Relaxed surfaces of BaSrCdMoO6 (R-3)

Miller indices refer to the conventional cell with roughly a = 5.8 Å, c = 28.4 Å. A slab's termination, or an adsorbate's site, needn't be the most stable one. Unless it was free, the lattice is the bulk crystal's, which may come from another functional.

A (0001) slab (12 Ba, 12 Cd, 12 Mo, 72 O and 12 Sr atoms), relaxed in r2SCAN+rVV10 with the first 42 atoms held:
120
Lattice="5.8591 0 0 0 10.1483 0 0 0 43.9021" pbc="T T F"
Cd 0 3.383 17.267
Cd 2.93 8.457 17.267
Sr 0 0 18.409
Sr 2.93 5.074 18.409
O 2.525 0.177 18.452
O 4.443 2.098 18.452
O 1.821 2.799 18.452
O 5.454 5.252 18.452
O 1.514 7.172 18.452
O 4.75 7.873 18.452
Mo 2.93 1.691 19.547
Mo 0 6.766 19.547
O 4.141 0.693 20.654
O 1.459 1.142 20.654
O 3.189 3.24 20.654
O 1.211 5.767 20.654
O 4.388 6.216 20.654
O 0.259 8.314 20.654
Ba 0 3.383 20.779
Ba 2.93 8.457 20.779
Cd 0 0 21.951
Cd 2.93 5.074 21.951
Ba 2.93 1.691 23.123
Ba 0 6.766 23.123
O 5.6 1.834 23.248
O 1.471 3.933 23.248
O 4.648 4.382 23.248
O 2.67 6.908 23.248
O 4.4 9.007 23.248
O 1.718 9.456 23.248
Mo 0 3.383 24.355
Mo 2.93 8.457 24.355
O 1.109 2.275 25.45
O 4.346 2.976 25.45
O 0.405 4.897 25.45
O 4.038 7.349 25.45
O 1.416 8.051 25.45
O 3.334 9.971 25.45
Sr 0 0 25.493
Sr 2.93 5.074 25.493
Cd 2.93 1.691 26.635
Cd 0 6.766 26.635
Cd 0.14 10.064 8.242
O 2.111 9.764 8.839
O 2.41 7.046 9.024
O 4.634 8.714 9.024
O 5.449 1.775 9.085
O 1.459 3.833 9.109
O 4.614 4.418 9.228
Sr 2.973 1.85 9.447
Sr 5.858 6.607 9.354
Mo 2.95 8.428 10.033
Mo 0.001 3.406 10.074
O 4.109 7.432 11.189
O 1.412 8.014 11.157
O 3.189 10.017 11.201
O 1.256 2.4 11.298
O 4.435 2.755 11.349
O 0.265 4.959 11.288
Ba 2.931 5.014 11.357
Ba 5.84 0.086 11.552
Cd 2.927 1.673 12.636
Cd 0.005 6.8 12.589
Ba 5.853 3.418 13.68
Ba 2.926 8.447 13.704
O 4.362 5.664 13.837
O 1.486 0.54 13.926
O 4.656 1.012 13.926
O 2.665 3.537 13.896
O 1.687 6.092 13.892
O 5.589 8.621 13.856
Mo 2.927 5.087 14.978
Mo 0.003 10.146 15.031
O 0.419 1.487 16.127
Sr 2.942 1.718 16.125
O 4.073 3.999 16.058
O 1.439 4.668 16.1
O 3.337 6.6 16.074
Sr 5.854 6.737 16.132
O 1.086 9.003 16.089
O 4.34 9.741 16.096
O 1.519 0.407 27.806
O 4.773 1.146 27.813
Sr 0.005 3.411 27.77
O 2.523 3.548 27.828
O 4.42 5.48 27.802
O 1.786 6.149 27.845
Sr 2.917 8.431 27.777
O 5.44 8.661 27.775
Mo 5.856 0.002 28.871
Mo 2.932 5.061 28.924
O 0.271 1.527 30.046
O 4.172 4.056 30.011
O 3.194 6.611 30.006
O 1.203 9.137 29.976
O 4.373 9.608 29.977
O 1.497 4.485 30.065
Ba 2.933 1.701 30.198
Ba 0.006 6.731 30.222
Cd 5.854 3.349 31.313
Cd 2.932 8.475 31.266
Ba 0.019 10.062 32.35
Ba 2.928 5.134 32.545
O 5.594 5.189 32.614
O 1.425 7.393 32.553
O 4.603 7.748 32.604
O 2.67 0.131 32.701
O 4.447 2.135 32.746
O 1.75 2.717 32.713
Mo 5.858 6.742 33.828
Mo 2.91 1.721 33.869
Sr 0.001 3.542 34.548
Sr 2.886 8.298 34.455
O 1.245 5.731 34.674
O 4.401 6.316 34.793
O 0.411 8.374 34.817
O 1.225 1.434 34.878
O 3.449 3.102 34.878
O 3.748 0.384 35.063
Cd 5.719 0.084 35.66

A (01-18) slab (12 Ba, 12 Cd, 12 Mo, 72 O and 12 Sr atoms), relaxed in r2SCAN+rVV10 with the first 44 atoms held:
120
Lattice="5.8591 0 0 0 16.4571 0 0 0 33.4043" pbc="T T F"
O 1.821 7.962 13.676
O 1.211 11.655 13.797
O 1.718 16.164 13.83
O 1.109 3.401 13.951
O 4.443 7.385 14.076
O 4.4 15.795 14.086
Sr 0 5.636 15.234
O 2.525 5.806 15.169
Mo 2.93 7.674 15.207
O 3.189 9.577 15.236
O 3.334 1.384 15.348
Sr 0 1.555 15.282
Cd 2.93 3.595 15.258
Ba 0 9.766 15.257
Cd 2.93 11.824 15.258
Ba 0 13.882 15.259
O 2.67 14.07 15.28
Mo 2.93 15.973 15.309
O 1.459 7.852 16.43
O 1.416 16.262 16.441
O 4.75 3.79 16.565
O 4.141 7.483 16.686
O 4.648 11.992 16.719
O 4.038 15.686 16.84
O 1.514 3.213 16.964
O 1.471 11.623 16.974
Sr 2.93 1.464 18.122
O 5.454 1.634 18.057
Mo 0 3.502 18.095
O 0.259 5.405 18.124
Ba 2.93 5.594 18.145
Cd 0 7.652 18.146
Ba 2.93 9.71 18.147
Cd 0 15.88 18.146
O 5.6 9.898 18.169
Mo 0 11.801 18.197
O 0.405 13.669 18.236
Sr 2.93 13.84 18.17
O 4.388 3.68 19.318
O 4.346 12.09 19.329
O 1.821 16.075 19.453
O 1.211 3.311 19.574
O 1.718 7.82 19.607
O 1.109 11.514 19.728
O 1.584 8.061 8.209
O 1.529 16.076 8.19
O 4.429 7.722 8.312
O 4.374 15.748 8.264
Mo 2.948 7.839 9.301
Mo 2.932 15.991 9.263
O 3.107 1.502 9.409
O 2.745 5.839 9.474
Ba 5.858 1.413 9.586
Cd 2.982 3.687 9.602
Ba 0.047 5.959 9.563
O 3.259 9.753 9.613
Cd 3.086 11.91 9.619
O 2.659 14.007 9.554
Sr 5.808 9.544 9.702
Sr 0.087 14.295 9.665
O 5.124 12.011 10.478
O 4.822 3.823 10.75
O 1.585 7.928 10.816
O 1.565 16.117 10.816
O 4.277 15.915 10.863
O 4.251 7.606 10.954
O 1.506 3.461 11.18
O 1.715 11.595 11.297
O 5.527 9.974 12.225
Ba 2.94 1.52 12.322
Sr 2.927 5.903 12.259
Sr 2.985 9.677 12.266
Mo 0.079 11.835 12.28
O 0.201 13.735 12.288
Ba 2.945 14.045 12.316
O 5.613 1.786 12.42
Mo 0.016 3.676 12.414
Cd 0.023 7.743 12.415
Cd 0.006 16.006 12.418
O 0.426 5.522 12.458
O 4.298 3.98 13.403
O 4.392 11.993 13.404
O 4.397 7.482 20.001
O 4.49 15.495 20.001
O 2.504 13.953 20.947
O 3.176 1.232 20.984
Cd 2.924 3.469 20.986
Cd 2.906 11.732 20.989
Mo 2.914 15.799 20.99
Ba 5.848 1.498 21.082
Ba 5.844 5.431 21.089
O 2.729 5.741 21.117
Mo 2.851 7.64 21.125
Sr 5.803 9.798 21.139
Sr 0.002 13.573 21.145
O 3.262 9.502 21.179
O 1.215 7.881 22.107
O 1.424 16.014 22.224
O 4.512 3.561 22.541
O 4.538 11.869 22.45
O 1.364 3.358 22.588
O 1.344 11.548 22.588
O 3.967 15.653 22.654
O 3.665 7.464 22.926
Sr 2.843 5.181 23.74
Sr 2.98 9.932 23.703
Ba 2.93 1.605 23.818
Cd 5.703 7.566 23.785
O 5.529 9.722 23.792
Ba 2.883 13.516 23.841
Cd 5.807 15.788 23.802
O 0.271 5.468 23.85
O 0.184 13.636 23.93
O 5.681 1.516 23.995
Mo 5.857 3.484 24.141
Mo 5.841 11.636 24.103
O 4.414 3.728 25.14
O 4.36 11.754 25.092
O 1.401 3.399 25.214
O 1.345 11.414 25.195

A (11-26) slab (16 Ba, 16 Cd, 16 Mo, 96 O and 16 Sr atoms), relaxed in r2SCAN+rVV10 with the first 58 atoms held:
160
Lattice="10.1483 0 0 3.3828 11.0488 0 0 0 37.2176" pbc="T T F"
O 7.349 0.825 15.195
O 3.56 3.637 15.168
O 9.15 6.2 15.223
O 4.524 6.069 15.432
O 5.217 9.179 15.351
O 2.976 0.662 15.455
Sr 8.457 3.385 15.489
Ba 10.148 8.936 15.505
Mo 5.074 4.35 16.092
Mo 6.766 9.98 16.158
Ba 1.691 5.394 16.745
O 5.481 2.619 16.795
O 7.315 8.261 16.818
Sr 3.383 10.945 16.761
O 6.623 5.151 16.899
O 2.69 8.13 17.028
O 1.108 2.456 17.055
O 8.279 10.693 17.082
Cd 6.766 0.864 17.367
Cd 8.457 6.388 17.367
O 8.634 2.083 17.652
O 4.075 4.646 17.706
O 5.658 10.32 17.679
O 10.291 7.625 17.835
O 9.599 4.515 17.916
O 11.433 10.157 17.939
Sr 3.383 1.832 17.972
Ba 5.074 7.382 17.989
Mo 10.148 2.797 18.576
Mo 11.84 8.426 18.642
Ba 6.766 3.841 19.229
Sr 8.457 9.391 19.245
O 0.406 1.066 19.278
O 2.241 6.708 19.302
O 1.549 3.598 19.383
O 6.182 0.903 19.539
O 7.764 6.577 19.511
O 3.205 9.14 19.566
Cd 3.383 4.835 19.851
Cd 5.074 10.359 19.851
O 3.56 0.53 20.136
O 9.15 3.093 20.19
O 10.732 8.767 20.162
O 5.217 6.072 20.319
O 4.524 2.962 20.4
O 6.359 8.604 20.423
Sr 8.457 0.278 20.456
Ba 10.148 5.829 20.472
Mo 5.074 1.243 21.06
Mo 6.766 6.873 21.125
Ba 1.691 2.287 21.713
Sr 3.383 7.838 21.729
O 7.315 5.154 21.785
O 8.863 10.561 21.762
O 6.623 2.044 21.866
O 2.69 5.023 21.995
O 8.279 7.586 22.049
O 4.49 10.398 22.023
O 8.574 3.039 7.362
O 7.743 5.293 8.616
Mo 8.536 3.692 8.936
Sr 5.331 4.902 9.35
O 6.038 7.378 9.55
Ba 6.922 10.023 9.514
O 4.489 1.481 9.642
O 10.039 4.52 9.712
O 9.114 1.95 9.805
Cd 0.103 0.215 10.01
O 7.026 3.362 10.047
Cd 1.821 5.322 10.025
O 3.446 6.733 10.182
O 9.149 9.103 10.323
O 1.972 1.183 10.437
O 3.297 3.801 10.416
O 4.328 9.322 10.469
Ba 6.816 0.876 10.641
Sr 8.316 6.76 10.623
Mo 4.941 7.599 11.017
Mo 3.516 2.032 11.093
O 5.627 5.808 11.645
Sr 10.222 3.03 11.885
O 6.463 8.412 11.903
Ba 11.776 8.5 11.864
O 3.975 0.349 12.008
O 9.369 0.018 12.065
O 5.002 2.709 12.127
O 11.329 5.606 12.119
Cd 6.808 3.955 12.328
Cd 8.463 9.505 12.395
O 8.68 5.139 12.602
O 2.351 2.497 12.668
O 4.016 7.67 12.711
O 8.078 2.174 12.97
Sr 3.534 4.889 12.96
O 9.512 7.578 12.965
O 10.3 10.663 12.968
Ba 5.104 10.553 13.058
Mo 10.145 5.901 13.624
Mo 8.465 0.47 13.712
Sr 5.053 1.429 14.243
Ba 6.736 6.974 14.22
O 10.536 4.179 14.327
O 11.645 6.765 14.42
O 12.417 9.821 14.427
O 6.175 4.052 14.542
O 7.751 9.657 14.547
O 10.014 1.199 14.554
Cd 1.728 2.433 14.842
Cd 3.394 7.933 14.88
Cd 8.445 3.29 22.338
Cd 10.111 8.79 22.375
O 4.088 1.566 22.67
O 5.665 7.171 22.676
O 11.974 10.024 22.664
O 9.571 1.402 22.79
O 10.343 4.458 22.798
O 11.452 7.044 22.891
Ba 5.103 4.249 22.998
Sr 6.787 9.794 22.974
Mo 3.375 10.753 23.505
Mo 1.694 5.322 23.593
Ba 6.736 0.67 24.159
O 3.762 9.049 24.248
O 1.54 0.559 24.25
O 2.328 3.645 24.253
Sr 8.306 6.334 24.258
O 7.824 3.553 24.506
O 9.489 8.726 24.55
O 3.159 6.084 24.616
Cd 3.376 1.718 24.822
Cd 5.032 7.268 24.89
O 10.659 5.617 25.098
O 6.838 8.514 25.09
O 9.236 0.156 25.153
O 7.864 10.874 25.21
O 5.376 2.811 25.315
Sr 11.766 8.193 25.333
Ba 10.212 2.723 25.354
O 6.213 5.415 25.573
Mo 8.324 9.191 26.125
Mo 6.899 3.624 26.201
Sr 3.524 4.463 26.594
Ba 5.024 10.347 26.577
O 7.512 1.901 26.749
O 8.543 7.422 26.801
O 9.868 10.04 26.781
O 2.69 2.12 26.895
O 8.394 4.49 27.035
Cd 10.019 5.901 27.193
O 4.813 7.861 27.171
Cd 11.737 11.008 27.207
O 12.874 9.273 27.413
O 11.949 6.703 27.505
O 7.351 9.742 27.575
Ba 4.918 1.2 27.704
O 5.801 3.845 27.668
Sr 6.509 6.321 27.867
Mo 3.304 7.531 28.281
O 4.097 5.93 28.601
O 3.265 8.184 29.856

A (01-15) slab (20 Ba, 20 Cd, 20 Mo, 120 O and 20 Sr atoms), relaxed in r2SCAN+rVV10 with the first 78 atoms held:
200
Lattice="11.7183 0 0 2.9296 12.6201 0 0 0 34.6316" pbc="T T F"
O 4.388 5.622 13.716
O 10.248 5.622 13.716
O 7.071 5.321 14.049
O 12.93 5.321 14.049
Sr 5.859 11.849 14.04
Sr 11.718 11.849 14.04
O 3.334 11.698 14.143
O 9.194 11.698 14.143
Mo 2.93 9.871 14.533
Mo 8.789 9.871 14.533
O 1.821 1.698 14.777
O 7.68 1.698 14.777
O 2.67 8.011 14.94
O 8.529 8.011 14.94
Ba 5.859 7.823 14.963
Ba 11.718 7.823 14.963
O 4.443 1.228 15.297
O 10.302 1.228 15.297
Cd 2.93 5.82 15.433
Cd 8.789 5.82 15.433
O 7.275 10.411 15.568
O 13.134 10.411 15.568
O 3.189 3.628 15.925
O 9.048 3.628 15.925
Ba 5.859 3.816 15.903
Ba 11.718 3.816 15.903
O 4.038 9.941 16.088
O 9.897 9.941 16.088
Mo 2.93 1.769 16.333
Mo 8.789 1.769 16.333
O 5.454 12.561 16.723
O 11.313 12.561 16.723
O 4.648 6.318 16.816
O 10.507 6.318 16.816
Sr 2.93 12.41 16.826
Sr 8.789 12.41 16.826
O 1.471 6.017 17.149
O 7.33 6.017 17.149
Cd 5.859 10.429 17.316
Cd 11.718 10.429 17.316
O 1.459 2.222 17.483
O 7.318 2.222 17.483
O 4.141 1.921 17.816
O 10 1.921 17.816
Sr 2.93 8.449 17.806
Sr 8.789 8.449 17.806
O 6.264 8.298 17.909
O 12.123 8.298 17.909
Mo 5.859 6.47 18.299
Mo 11.718 6.47 18.299
O 7.68 10.918 18.543
O 13.539 10.918 18.543
Ba 2.93 4.423 18.729
Ba 8.789 4.423 18.729
O 5.6 4.611 18.707
O 11.459 4.611 18.707
O 4.443 10.448 19.064
O 10.302 10.448 19.064
Cd 5.859 2.419 19.199
Cd 11.718 2.419 19.199
O 4.346 7.011 19.334
O 10.205 7.011 19.334
O 0.259 0.228 19.691
O 6.118 0.228 19.691
Ba 2.93 0.416 19.669
Ba 8.789 0.416 19.669
O 6.968 6.541 19.855
O 12.827 6.541 19.855
Mo 2.93 10.988 20.099
Mo 8.789 10.988 20.099
O 2.525 9.161 20.489
O 8.384 9.161 20.489
O 1.718 2.918 20.582
O 7.577 2.918 20.582
Sr 5.859 9.01 20.592
Sr 11.718 9.01 20.592
O 4.4 2.617 20.915
O 10.259 2.617 20.915
O 3.535 9.259 7.529
O 9.334 9.407 7.591
O 7.12 7.888 8.023
O 12.864 8.017 7.999
Cd 1.598 1.909 8.327
Ba 5.779 10.383 8.485
Ba 11.568 10.464 8.471
O 0.924 3.81 8.695
O 6.541 4.277 8.754
Mo 8.685 8.303 8.802
Mo 2.732 8.363 8.809
O 9.292 6.561 8.981
O 1.794 0.035 9.083
O 3.016 6.552 9.207
O 7.523 0.173 9.345
Sr 11.747 6.198 9.339
Sr 5.631 6.348 9.377
Cd 8.472 4.508 9.523
O 10.262 0.296 9.619
O 7.36 12.494 9.702
Cd 2.816 4.374 9.777
O 3.378 2.251 9.968
O 4.351 8.695 9.989
O 10.249 8.807 10.023
Sr 5.954 2.416 10.06
O 13.516 9.363 10.051
O 7.673 9.095 10.174
O 8.909 2.491 10.356
Mo 8.753 0.598 10.611
Sr 11.364 2.584 10.603
Mo 3.068 0.499 10.74
O 4.603 4.83 11.112
O 10.506 4.923 11.074
Ba 2.901 11.405 11.241
Ba 8.959 11.185 11.287
O 5.55 11.356 11.271
O 11.611 11.375 11.27
O 1.471 4.61 11.521
O 7.367 4.721 11.538
O 1.448 1.189 11.612
Cd 11.76 9.17 11.644
Cd 5.847 9.158 11.652
O 7.256 1.085 11.833
O 6.014 6.967 12.031
O 11.974 6.973 12.017
Ba 3.008 7.201 12.174
Ba 8.778 7.179 12.151
O 4.031 0.795 12.294
O 9.959 0.845 12.271
Mo 5.855 5.081 12.563
Mo 11.688 5.149 12.587
Sr 8.737 3.079 12.979
Sr 2.942 3.216 13.075
O 5.507 3.317 13.092
O 11.355 3.335 13.057
O 7.552 9.702 13.077
O 13.442 9.67 13.068
O 4.403 9.4 13.381
O 10.241 9.394 13.351
Cd 11.74 1.19 13.544
Cd 5.888 1.187 13.55
Cd 8.767 7.049 21.088
Cd 2.902 7.052 21.082
O 7.315 11.46 21.249
O 13.195 11.465 21.28
O 3.28 4.922 21.538
O 9.152 4.903 21.573
Sr 5.845 5.024 21.559
O 4.167 11.158 21.553
O 9.995 11.189 21.563
Sr 11.77 5.159 21.652
Mo 8.818 3.089 22.044
Mo 2.933 3.158 22.069
O 4.759 7.441 22.34
O 10.549 7.391 22.361
Ba 5.78 1.038 22.458
Ba 11.728 1.059 22.481
O 2.777 1.272 22.6
O 8.533 1.265 22.613
O 13.254 7.155 22.799
O 7.343 7.05 23.02
Cd 5.873 11.7 22.98
Cd 11.678 11.688 22.988
O 1.422 3.516 23.093
O 7.318 3.629 23.111
Ba 2.761 9.675 23.346
O 6.171 9.503 23.357
Ba 8.82 9.454 23.393
O 11.826 9.481 23.361
O 4.187 3.412 23.52
O 10.002 3.315 23.557
Mo 5.723 7.741 23.893
Sr 9.148 5.655 24.026
Mo 11.756 7.64 24.021
O 11.603 5.747 24.274
O 4.05 11.764 24.456
Sr 2.838 5.823 24.571
O 9.927 11.49 24.586
O 13.193 12.049 24.606
O 7.375 12.164 24.64
O 5.416 5.991 24.669
Cd 5.975 3.869 24.856
O 4.361 8.37 24.929
O 10.246 7.939 25.013
Cd 12.036 3.73 25.109
Sr 3.163 1.89 25.254
Sr 8.761 2.046 25.297
O 12.986 8.064 25.288
O 5.781 1.687 25.421
O 6.998 8.208 25.549
O 11.217 1.676 25.65
Mo 8.993 12.497 25.823
Mo 3.036 12.556 25.828
O 2.251 3.96 25.874
O 7.869 4.431 25.936
Ba 5.945 10.48 26.149
Ba 11.873 10.394 26.163
Cd 7.204 6.335 26.304
O 7.649 0.223 26.635
O 1.673 0.351 26.607
O 14.106 11.452 27.039
O 8.186 11.606 27.104

A (11-20) slab (12 Ba, 12 Cd, 12 Mo, 72 O and 12 Sr atoms), relaxed in r2SCAN+rVV10 with the first 44 atoms held:
120
Lattice="9.9594 0 0 -3.4469 9.545 0 0 0 33.4749" pbc="T T F"
O 2.578 3.161 13.759
O -0.891 6.287 13.814
O 5.68 8.031 13.802
O 5.658 1.611 13.857
O 0.985 1.092 14.061
O 4.172 5.724 14.164
O 3.282 8.19 14.868
O 0.119 3.488 15.013
Cd 4.98 0 15.273
Ba 8.282 1.193 15.273
Mo 1.686 2.407 15.273
Sr 4.905 3.569 15.273
Cd -1.723 4.772 15.273
Sr 1.608 5.976 15.273
Mo 4.826 7.138 15.273
Ba -1.77 8.352 15.273
O 6.393 6.057 15.532
O 3.23 1.355 15.677
O 2.34 3.821 16.381
O 5.528 8.453 16.484
O 0.832 1.514 16.743
O 7.404 3.258 16.732
O 0.855 7.934 16.689
O 3.934 6.384 16.786
O -0.739 5.864 16.991
O 5.896 0.952 17.094
O 5.006 3.417 17.797
O -1.604 8.26 17.943
Cd 0 0 18.202
Sr 3.331 1.203 18.202
Mo 6.55 2.365 18.202
Ba -0.046 3.58 18.202
Cd 3.256 4.772 18.202
Ba 6.559 5.965 18.202
Mo -0.037 7.18 18.202
Sr 3.181 8.342 18.202
O 8.117 1.285 18.461
O 1.507 6.128 18.607
O 0.617 8.593 19.311
O 7.251 3.681 19.414
O 2.578 3.161 19.618
O 5.658 1.611 19.716
O -0.891 6.287 19.673
O 5.68 8.031 19.661
O 2.691 3.298 8.107
O 5.723 8.124 8.092
O 0.844 1.19 8.207
O 3.879 5.916 8.337
Mo 1.609 2.461 9.202
O 0.113 3.654 9.21
Mo 4.82 7.138 9.243
O 3.286 8.364 9.333
Ba 8.433 0.996 9.452
O 6.356 5.876 9.509
Ba -1.907 8.508 9.477
Cd 1.508 9.507 9.529
O 3.263 1.186 9.643
Sr 4.673 3.813 9.587
Cd 8.164 4.682 9.568
Sr 1.774 5.807 9.709
O 7.164 3.016 10.561
O 0.613 7.8 10.639
O 2.354 3.591 10.722
O 5.587 8.286 10.736
O 0.855 1.381 10.824
O 3.996 6.189 10.926
O -0.865 5.758 11.2
O 5.738 0.853 11.378
O 5.037 3.452 12.011
O -1.641 8.24 12.098
Sr 3.207 1.277 12.182
Mo 6.5 2.315 12.325
Ba 0.002 3.49 12.313
Ba 6.49 5.997 12.276
Mo -0.085 7.187 12.338
Sr 3.314 8.252 12.252
Cd 9.954 0 12.355
Cd 3.243 4.762 12.412
O 8.112 1.276 12.491
O 1.499 6.157 12.64
O 7.34 3.645 13.42
O 0.61 8.589 13.37
O 0.896 1.127 20.054
O 4.18 5.728 20.105
O 3.29 8.16 20.835
O 0.124 3.497 20.984
Cd 4.993 0.011 21.063
Mo 1.736 2.458 21.15
Cd -1.718 4.772 21.119
Mo 4.874 7.13 21.137
Ba 8.234 1.283 21.162
Sr 1.475 6.065 21.223
Ba -1.701 8.321 21.199
Sr 5.029 3.495 21.292
O 6.43 6.077 21.377
O 3.199 1.32 21.464
O 2.498 3.919 22.097
O 5.654 8.559 22.275
O 0.793 8.129 22.549
O 7.381 3.392 22.651
O -0.798 6.031 22.738
O 5.882 1.181 22.753
O 4.176 6.517 22.836
O 1.072 1.757 22.914
O 4.973 3.586 23.832
Sr 3.015 8.51 23.766
Cd 0.072 0.091 23.907
Sr 3.563 0.96 23.888
Cd 3.282 4.81 23.946
Ba -0.197 3.776 24.023
Ba 6.696 5.81 23.998
O -1.566 8.441 23.966
O 1.503 5.953 24.142
Mo -0.031 7.18 24.232
O 8.123 1.119 24.265
Mo 6.627 2.312 24.273
O 0.91 8.402 25.138
O 7.392 3.582 25.268
O 5.545 1.474 25.368
O -0.934 6.193 25.383
